Relaxed point defects in Cu2SiBeTe4 (I-4)

Each is one defect in a periodic cell, named by the atoms that it adds and removes. Nearby atoms may have rearranged, and its site needn't be the most stable one. Unless it was free, the lattice is the bulk crystal's, which may come from another functional.

Ta in place of one Si atom (Be6Cu12Si5TaTe24, charge +1), loosely relaxed in r2SCAN:
48
Lattice="2.9463 -8.8388 -5.7699 2.9463 8.8388 -5.7699 8.8388 -2.9463 5.7699" pbc="T T T"
Cu 5.891 0.004 -11.535
Cu 5.904 -2.96 -8.701
Te 4.32 -1.468 -7.282
Te 10.288 -1.409 -7.281
Te 7.454 1.447 -7.3
Te 4.375 4.462 -7.259
Te 7.373 -4.439 -7.244
Si 5.892 -5.906 -5.774
Cu 8.896 -2.966 -5.829
Ta 5.898 -0.011 -5.733
Cu 8.824 2.977 -5.714
Te 7.36 -7.397 -4.321
Te 4.487 -4.397 -4.273
Te 10.343 -4.402 -4.303
Te 13.204 -1.517 -4.273
Te 10.366 1.502 -4.279
Te 7.289 4.408 -4.262
Te 4.48 7.423 -4.28
Te 7.384 -1.615 -4.224
Te 4.41 1.606 -4.243
Be 5.968 -8.826 -2.944
Cu 2.932 -5.861 -2.912
Cu 8.84 -5.896 -2.885
Be 11.741 -2.956 -2.94
Cu 2.926 -0.013 -2.855
Cu 8.88 -0.003 -2.859
Be 11.783 2.943 -2.875
Be 5.902 -3.017 -2.818
Be 5.881 3.013 -2.831
Te 10.351 -7.423 -1.503
Te 7.333 -4.421 -1.465
Te 10.35 -1.567 -1.487
Te 4.467 -1.536 -1.496
Te 1.424 1.519 -1.495
Te 7.334 1.53 -1.519
Te 10.352 4.381 -1.498
Si 8.847 -8.837 -0.001
Cu 11.756 -5.949 0.038
Si 8.829 -2.967 0.016
Si 2.933 -2.937 -0.004
Cu 5.913 -0.008 -0.04
Cu 11.705 0.034 -0.039
Si 8.839 2.953 -0.025
Te 10.263 -4.466 1.504
Te 7.417 -1.436 1.479
Te 10.235 1.45 1.493
Cu 5.899 -2.938 2.875
Be 8.837 -0.009 2.887

Ta in place of one Si atom (Be6Cu12Si5TaTe24, charge -1, atomic moments summing to 1.3 μB), relaxed in r2SCAN:
48
Lattice="2.9463 -8.8388 -5.7699 2.9463 8.8388 -5.7699 8.8388 -2.9463 5.7699" pbc="T T T"
Cu 5.88 -0.017 -11.51
Cu 5.851 -2.946 -8.694
Te 7.487 1.46 -7.358
Te 4.29 -1.454 -7.341
Te 10.26 -1.413 -7.291
Te 4.387 4.448 -7.269
Te 7.37 -4.401 -7.244
Si 5.888 -5.875 -5.781
Cu 8.831 -2.906 -5.782
Ta 5.896 0.002 -5.755
Si 11.775 -0.015 -5.78
Cu 2.951 2.951 -5.759
Si 5.89 5.888 -5.771
Cu 8.83 2.92 -5.738
Te 7.372 -7.395 -4.356
Te 4.484 -4.357 -4.295
Te 10.318 -4.368 -4.332
Te 13.185 -1.512 -4.266
Te 10.367 1.484 -4.265
Te 7.296 4.37 -4.268
Te 4.487 7.399 -4.265
Te 7.36 -1.586 -4.167
Te 4.423 1.597 -4.175
Be 5.95 -8.782 -2.946
Cu 2.965 -5.871 -2.926
Cu 8.838 -5.881 -2.898
Be 11.732 -2.983 -2.927
Be 11.793 2.932 -2.874
Cu 8.831 5.885 -2.886
Be 5.948 -3.008 -2.829
Cu 2.93 0 -2.847
Cu 8.878 -0.024 -2.845
Be 5.84 3 -2.828
Te 10.334 -7.425 -1.501
Te 4.47 -1.558 -1.511
Te 10.392 -1.542 -1.465
Te 1.404 1.515 -1.465
Te 7.341 1.54 -1.533
Te 10.352 4.36 -1.488
Te 7.342 -4.425 -1.432
Cu 5.932 -0.023 -0.064
Cu 11.764 -5.906 -0.013
Si 8.862 -2.957 0.003
Si 8.82 2.943 0.004
Te 10.272 -4.466 1.508
Te 7.424 -1.451 1.484
Te 10.247 1.419 1.465
Be 8.84 -0.007 2.89

Ta in place of one Si atom (Be6Cu12Si5TaTe24, atomic moments summing to 0.7 μB), relaxed in r2SCAN:
48
Lattice="2.9463 -8.8388 -5.7699 2.9463 8.8388 -5.7699 8.8388 -2.9463 5.7699" pbc="T T T"
Cu 5.887 0.001 -11.527
Cu 5.901 -2.97 -8.713
Te 4.34 -1.472 -7.338
Te 10.275 -1.406 -7.285
Te 7.45 1.467 -7.343
Te 4.382 4.461 -7.268
Te 7.387 -4.414 -7.236
Si 5.898 -5.889 -5.782
Cu 2.945 -2.976 -5.766
Cu 8.857 -2.91 -5.79
Ta 5.893 0.002 -5.75
Cu 8.819 2.943 -5.727
Te 7.367 -7.403 -4.341
Te 4.489 -4.381 -4.289
Te 10.334 -4.386 -4.322
Te 13.193 -1.512 -4.272
Te 10.365 1.488 -4.269
Te 7.299 4.402 -4.272
Te 4.485 7.414 -4.278
Te 7.325 -1.605 -4.2
Te 4.453 1.621 -4.217
Be 5.954 -8.801 -2.935
Cu 2.943 -5.862 -2.925
Cu 8.845 -5.898 -2.897
Be 11.744 -2.972 -2.928
Cu 2.947 -0.001 -2.872
Cu 8.857 -0.023 -2.868
Be 11.79 2.942 -2.879
Be 5.926 -3.027 -2.816
Be 5.869 3.018 -2.83
Te 10.355 -7.425 -1.504
Te 10.363 -1.554 -1.489
Te 4.479 -1.549 -1.513
Te 1.429 1.513 -1.489
Te 7.339 1.54 -1.534
Te 10.353 4.376 -1.501
Te 7.342 -4.437 -1.447
Cu 5.928 -0.015 -0.061
Si 8.84 -8.842 -0.007
Si 8.849 -2.967 0.004
Si 2.941 -2.933 -0.01
Cu 11.756 0.009 -0.02
Si 8.835 2.948 -0.018
Te 10.278 -4.466 1.497
Te 7.431 -1.441 1.474
Te 10.25 1.429 1.464
Cu 5.895 -2.931 2.872
Be 8.85 -0.009 2.882

Ta in place of one Si atom (Be6Cu12Si5TaTe24, charge +1), relaxed in HSE06:
48
Lattice="2.9463 -8.8388 -5.7699 2.9463 8.8388 -5.7699 8.8388 -2.9463 5.7699" pbc="T T T"
Cu 5.895 -2.958 -8.708
Te 4.321 -1.424 -7.27
Te 10.292 -1.381 -7.28
Te 7.452 1.413 -7.298
Te 4.381 4.492 -7.255
Te 7.372 -4.451 -7.237
Si 5.893 -5.904 -5.776
Cu 8.895 -2.951 -5.816
Cu 14.728 -2.943 -5.768
Ta 5.902 -0.004 -5.738
Cu 8.835 2.97 -5.711
Te 7.331 -7.398 -4.326
Te 4.517 -4.404 -4.27
Te 10.368 -4.403 -4.305
Te 13.168 -1.519 -4.277
Te 10.402 1.496 -4.274
Te 4.461 1.598 -4.252
Te 7.261 4.406 -4.269
Te 4.507 7.421 -4.281
Te 7.327 -1.601 -4.227
Be 5.97 -8.83 -2.946
Cu 2.921 -5.867 -2.92
Cu 8.842 -5.905 -2.892
Be 11.732 -2.952 -2.939
Cu 2.927 -0.011 -2.862
Cu 8.878 -0.001 -2.864
Be 11.788 2.946 -2.873
Be 5.898 -3.025 -2.807
Be 5.881 3.023 -2.824
Te 10.346 -7.456 -1.504
Te 7.341 -4.398 -1.46
Te 4.466 -1.561 -1.497
Te 10.345 -1.59 -1.485
Te 1.429 1.548 -1.492
Te 7.332 1.559 -1.521
Te 10.35 4.349 -1.497
Si 8.845 -8.838 -0.001
Cu 11.756 -5.96 0.037
Si 8.831 -2.968 0.018
Si 2.934 -2.934 -0.003
Cu 5.92 -0.013 -0.033
Cu 11.71 0.036 -0.037
Si 8.833 2.954 -0.027
Te 10.24 -4.465 1.497
Te 7.451 -1.444 1.485
Te 10.203 1.454 1.486
Cu 5.9 -2.947 2.871
Be 8.84 -0.008 2.888

Ta in place of one Si atom (Be6Cu12Si5TaTe24, atomic moments summing to 0.7 μB), relaxed in HSE06:
48
Lattice="2.9463 -8.8388 -5.7699 2.9463 8.8388 -5.7699 8.8388 -2.9463 5.7699" pbc="T T T"
Cu 5.887 -2.963 -8.717
Te 7.455 1.433 -7.354
Te 4.33 -1.431 -7.338
Te 10.276 -1.377 -7.278
Te 4.386 4.491 -7.261
Te 7.37 -4.434 -7.23
Si 5.892 -5.888 -5.775
Cu 8.854 -2.913 -5.786
Cu 14.722 -2.944 -5.754
Si 11.784 -0.003 -5.772
Ta 5.894 0.008 -5.745
Cu 8.817 2.94 -5.717
Te 7.338 -7.399 -4.346
Te 4.509 -4.387 -4.282
Te 10.353 -4.391 -4.323
Te 13.151 -1.516 -4.271
Te 10.398 1.488 -4.265
Te 7.266 4.404 -4.266
Te 4.514 7.414 -4.277
Te 7.296 -1.602 -4.181
Te 4.477 1.623 -4.196
Be 5.959 -8.799 -2.936
Cu 2.928 -5.874 -2.928
Cu 8.844 -5.907 -2.898
Be 11.729 -2.975 -2.925
Cu 2.946 0 -2.865
Cu 8.865 -0.021 -2.868
Be 11.79 2.943 -2.871
Be 5.92 -3.033 -2.809
Be 5.864 3.028 -2.817
Te 10.349 -7.456 -1.5
Te 4.471 -1.578 -1.503
Te 10.355 -1.585 -1.477
Te 1.427 1.545 -1.48
Te 7.341 1.571 -1.53
Te 10.348 4.346 -1.493
Te 7.344 -4.416 -1.437
Cu 5.931 -0.014 -0.05
Cu 11.779 -5.925 0.006
Si 8.846 -2.972 0.013
Si 2.94 -2.936 -0.002
Cu 11.753 0.009 -0.019
Si 8.83 2.949 -0.016
Te 10.249 -4.463 1.505
Te 7.456 -1.449 1.482
Te 10.213 1.431 1.466
Cu 5.893 -2.938 2.877
Be 8.846 -0.011 2.888

Ta in place of one Si atom (Be6Cu12Si5TaTe24, charge -1, atomic moments summing to 1.3 μB), relaxed in HSE06:
48
Lattice="2.9463 -8.8388 -5.7699 2.9463 8.8388 -5.7699 8.8388 -2.9463 5.7699" pbc="T T T"
Cu 5.879 -0.011 -11.512
Cu 5.858 -2.95 -8.715
Te 4.295 -1.438 -7.358
Te 7.49 1.444 -7.367
Te 10.263 -1.383 -7.291
Te 4.392 4.477 -7.268
Te 7.362 -4.426 -7.242
Si 5.886 -5.869 -5.78
Cu 8.819 -2.898 -5.781
Ta 5.895 0.003 -5.757
Si 11.772 -0.016 -5.778
Cu 2.954 2.949 -5.759
Si 5.894 5.887 -5.772
Cu 8.828 2.92 -5.733
Te 7.339 -7.391 -4.365
Te 4.514 -4.358 -4.291
Te 10.337 -4.374 -4.34
Te 13.147 -1.515 -4.27
Te 10.397 1.481 -4.263
Te 7.264 4.374 -4.267
Te 4.524 7.402 -4.275
Te 7.335 -1.584 -4.152
Te 4.449 1.604 -4.164
Be 5.951 -8.777 -2.946
Cu 2.958 -5.879 -2.937
Cu 8.835 -5.892 -2.906
Be 11.729 -2.992 -2.927
Be 11.794 2.934 -2.872
Cu 8.833 5.882 -2.893
Be 5.954 -3.013 -2.821
Cu 2.934 0.008 -2.84
Cu 8.882 -0.026 -2.838
Be 5.837 3.007 -2.821
Te 10.327 -7.457 -1.501
Te 4.471 -1.586 -1.506
Te 10.388 -1.58 -1.46
Te 1.407 1.555 -1.461
Te 7.342 1.572 -1.528
Te 10.348 4.332 -1.486
Te 7.352 -4.404 -1.423
Cu 5.934 -0.02 -0.056
Cu 11.768 -5.906 -0.022
Si 8.866 -2.964 0.011
Si 8.818 2.946 0.001
Te 10.251 -4.465 1.513
Te 7.456 -1.456 1.484
Te 10.211 1.42 1.459
Be 8.836 -0.005 2.891
